Relaxed structures: P3112 V6C5(0001) on Fm-3m Ca(111)

4 cells of V6C5(0001) on 7 of Ca(111), with [2-1-10] along [2-31]; the film is strained by +2.4% and +2.4% in the plane and −1.4% along its normal. The learned potential PET-MAD placed the film on the substrate, for up to three pairs of terminations. DFT then relaxed up to 6 Å on each side of the interface, with the rest of the substrate held and the rest of the film rigid, and the same atoms of each slab alone.

The interface (60 C, 28 Ca and 72 V atoms), relaxed in r2SCAN+rVV10:
160
Lattice="-1.964 10.2052 0 -7.8559 -6.8034 0 0 0 38.4" pbc="T T F"
Ca -7.857 -6.792 6.688
Ca -5.893 -3.39 6.688
Ca -7.857 0.012 6.688
Ca -3.929 0.012 6.688
Ca -5.893 3.413 6.688
Ca -1.965 3.413 6.688
Ca -3.929 6.815 6.688
Ca -7.854 -2.265 9.83
Ca -3.926 -2.265 9.83
Ca -5.89 1.136 9.83
Ca -1.962 1.136 9.83
Ca -7.854 4.538 9.83
Ca -3.926 4.538 9.83
Ca -1.962 7.94 9.83
Ca -7.853 -4.547 13.007
Ca -5.907 -1.153 12.995
Ca -1.945 -1.132 13.03
Ca -3.909 2.257 13.043
Ca -1.965 5.637 13.03
Ca -5.887 5.68 13.044
Ca -7.826 2.281 13.08
Ca -4.11 -0.116 16.24
Ca -5.902 -3.413 16.326
Ca -8.032 0.025 16.29
Ca -3.896 6.855 16.327
Ca -7.85 -6.742 16.45
Ca -1.763 3.212 16.47
Ca -5.565 3.491 16.497
C -7.501 -4.552 17.777
C -3.397 4.88 17.805
C -2.233 -0.006 17.858
C -7.119 1.693 17.874
V -1.906 -1.546 19.003
V -6.775 0.033 19.038
V -8.636 2.095 19.041
V -4.825 5.562 19.033
V -6.009 -5.135 19.056
V -7.8 -3.03 19.064
V -3.693 0.542 19.089
V -3.058 3.468 19.108
V -2.051 6.063 19.11
V -4.875 -2.317 19.218
V -0.97 1.097 19.167
V -5.955 2.666 19.257
C -6.498 -1.782 20.108
C -8.493 0.437 20.109
C -1.626 4.47 20.146
C -6.551 6.196 20.119
C -3.575 6.741 20.104
C -2.557 9.598 20.15
C -3.562 -1.192 20.158
C -5.511 1.061 20.196
C -2.562 1.67 20.204
C -7.514 3.328 20.185
C -4.619 3.904 20.208
C -7.527 -4.612 20.298
V -8.016 -1.262 21.239
V -6.291 -3.548 21.325
V -5.228 -0.495 21.315
V -2.358 -0.161 21.345
V -7.314 1.497 21.338
V -4.099 2.151 21.323
V -1.332 2.94 21.323
V -9.008 3.833 21.3
V -6.244 4.642 21.29
V -3.375 4.948 21.338
V -5.053 7.261 21.262
V -2.297 8.004 21.268
C -7.842 -2.886 22.529
C -6.857 -0.081 22.52
C -3.909 0.496 22.532
C -8.829 2.183 22.523
C -2.933 3.353 22.537
C -7.836 5.042 22.532
C -4.902 5.617 22.519
C -3.899 8.432 22.515
V -7.386 -4.503 23.731
V -6.685 -1.721 23.713
V -3.458 -1.102 23.731
V -8.368 0.599 23.731
V -2.757 1.681 23.713
V -7.667 3.381 23.713
V -4.44 4.001 23.731
V -3.74 6.783 23.713
V -5.516 0.924 23.817
V -1.588 4.326 23.817
V -6.498 6.027 23.817
V -2.57 9.428 23.817
C -6.166 -3.471 24.88
C -8.198 -1.212 24.88
C -5.217 -0.641 24.88
C -2.238 -0.07 24.88
C -7.148 1.631 24.88
C -4.27 2.19 24.88
C -1.289 2.761 24.88
C -9.18 3.891 24.88
C -6.199 4.462 24.88
C -3.22 5.033 24.88
C -5.252 7.293 24.88
C -2.271 7.864 24.88
V -4.912 -2.203 25.942
V -0.984 1.198 25.942
V -5.894 2.899 25.942
V -1.966 6.301 25.942
V -7.678 -2.957 26.03
V -6.974 -0.188 26.047
V -3.75 0.445 26.03
V -8.66 2.146 26.03
V -3.046 3.214 26.047
V -7.956 4.914 26.047
V -4.732 5.548 26.03
V -4.028 8.316 26.047
C -7.504 -4.619 27.229
C -6.527 -1.789 27.231
C -3.576 -1.218 27.229
C -8.486 0.483 27.229
C -2.599 1.613 27.231
C -7.508 3.313 27.231
C -4.558 3.885 27.229
C -3.58 6.715 27.231
V -5.188 -0.787 28.365
V -1.26 2.615 28.365
V -6.17 4.316 28.365
V -2.242 7.718 28.365
V -6.323 -3.421 28.463
V -8.071 -1.112 28.466
V -2.395 -0.019 28.463
V -7.305 1.682 28.463
V -4.143 2.29 28.466
V -9.053 3.991 28.466
V -3.377 5.083 28.463
V -5.125 7.393 28.466
C -7.833 -2.882 29.593
C -4.886 -2.354 29.605
C -6.867 -0.053 29.592
C -3.905 0.519 29.593
C -0.958 1.047 29.605
C -8.815 2.22 29.593
C -5.868 2.748 29.605
C -2.939 3.349 29.592
C -7.849 5.05 29.592
C -4.887 5.622 29.593
C -1.94 6.15 29.605
C -3.921 8.452 29.592
V -5.523 0.939 30.552
V -1.595 4.34 30.552
V -6.505 6.041 30.552
V -2.577 9.443 30.552
V -7.679 -4.527 30.673
V -6.396 -1.639 30.67
V -3.751 -1.126 30.673
V -8.661 0.575 30.673
V -2.468 1.763 30.67
V -7.378 3.464 30.67
V -4.733 3.977 30.673
V -3.45 6.865 30.67
C -5.229 -0.594 31.763
C -1.301 2.808 31.763
C -6.211 4.509 31.763
C -2.283 7.911 31.763

The strained slab of P3112 V6C5(0001) alone (60 C and 72 V atoms), relaxed in r2SCAN+rVV10:
132
Lattice="-1.964 10.2052 0 -7.8559 -6.8034 0 0 0 26.88" pbc="T T F"
C -6.179 -3.456 6.556
C -2.251 -0.055 6.556
C -7.161 1.646 6.556
C -3.233 5.048 6.556
V -5.865 -5.003 7.608
V -7.673 -2.946 7.606
V -1.937 -1.601 7.608
V -6.847 0.1 7.608
V -3.745 0.456 7.606
V -8.655 2.157 7.606
V -2.92 3.502 7.608
V -4.727 5.559 7.606
V -4.977 -2.404 7.726
V -1.049 0.998 7.726
V -5.959 2.699 7.726
V -2.031 6.1 7.726
C -7.499 -4.602 8.701
C -6.509 -1.764 8.708
C -3.571 -1.201 8.701
C -8.481 0.5 8.701
C -5.536 1.091 8.719
C -2.581 1.638 8.708
C -7.491 3.339 8.708
C -4.553 3.902 8.701
C -1.608 4.493 8.719
C -6.518 6.194 8.719
C -3.563 6.741 8.708
C -2.59 9.596 8.719
V -8.024 -1.244 9.847
V -4.096 2.158 9.847
V -9.006 3.859 9.847
V -5.078 7.261 9.847
V -6.309 -3.567 9.925
V -5.239 -0.484 9.873
V -2.381 -0.165 9.925
V -7.291 1.536 9.925
V -1.311 2.917 9.873
V -6.221 4.618 9.873
V -3.363 4.938 9.925
V -2.293 8.02 9.873
C -7.842 -2.897 11.088
C -6.853 -0.061 11.089
C -3.914 0.505 11.088
C -8.825 2.205 11.088
C -2.925 3.341 11.089
C -7.835 5.042 11.089
C -4.896 5.607 11.088
C -3.907 8.444 11.089
V -7.382 -4.499 12.291
V -6.681 -1.716 12.273
V -3.454 -1.097 12.291
V -8.364 0.604 12.291
V -2.753 1.685 12.273
V -7.663 3.386 12.273
V -4.436 4.005 12.291
V -3.735 6.788 12.273
V -5.512 0.929 12.378
V -1.584 4.33 12.378
V -6.494 6.031 12.378
V -2.566 9.433 12.378
C -6.162 -3.467 13.441
C -8.194 -1.207 13.44
C -5.213 -0.636 13.44
C -2.234 -0.065 13.441
C -7.144 1.636 13.441
C -4.266 2.194 13.44
C -1.285 2.766 13.44
C -9.176 3.895 13.44
C -6.195 4.467 13.44
C -3.216 5.038 13.441
C -5.248 7.297 13.44
C -2.267 7.868 13.44
V -4.908 -2.199 14.503
V -0.98 1.203 14.503
V -5.89 2.904 14.503
V -1.962 6.305 14.503
V -7.674 -2.952 14.591
V -6.97 -0.183 14.608
V -3.746 0.45 14.591
V -8.656 2.151 14.591
V -3.042 3.218 14.608
V -7.952 4.919 14.608
V -4.728 5.552 14.591
V -4.024 8.321 14.608
C -7.5 -4.615 15.79
C -6.522 -1.785 15.792
C -3.572 -1.213 15.79
C -8.482 0.488 15.79
C -2.595 1.617 15.792
C -7.504 3.318 15.792
C -4.554 3.889 15.79
C -3.576 6.72 15.792
V -5.184 -0.782 16.925
V -1.256 2.62 16.925
V -6.166 4.321 16.925
V -2.238 7.722 16.925
V -6.319 -3.416 17.023
V -8.067 -1.107 17.027
V -2.391 -0.015 17.023
V -7.301 1.686 17.023
V -4.139 2.295 17.027
V -9.049 3.995 17.027
V -3.373 5.088 17.023
V -5.121 7.397 17.027
C -7.829 -2.878 18.153
C -4.882 -2.35 18.166
C -6.863 -0.048 18.152
C -3.901 0.524 18.153
C -0.954 1.052 18.166
C -8.811 2.225 18.153
C -5.864 2.753 18.166
C -2.935 3.354 18.152
C -7.845 5.054 18.152
C -4.883 5.627 18.153
C -1.936 6.154 18.166
C -3.917 8.456 18.152
V -5.519 0.943 19.112
V -1.591 4.345 19.112
V -6.501 6.046 19.112
V -2.573 9.447 19.112
V -7.675 -4.523 19.233
V -6.392 -1.634 19.231
V -3.747 -1.121 19.233
V -8.657 0.58 19.233
V -2.464 1.767 19.231
V -7.374 3.468 19.231
V -4.729 3.982 19.233
V -3.446 6.87 19.231
C -5.225 -0.589 20.323
C -1.297 2.813 20.323
C -6.207 4.514 20.323
C -2.279 7.915 20.323
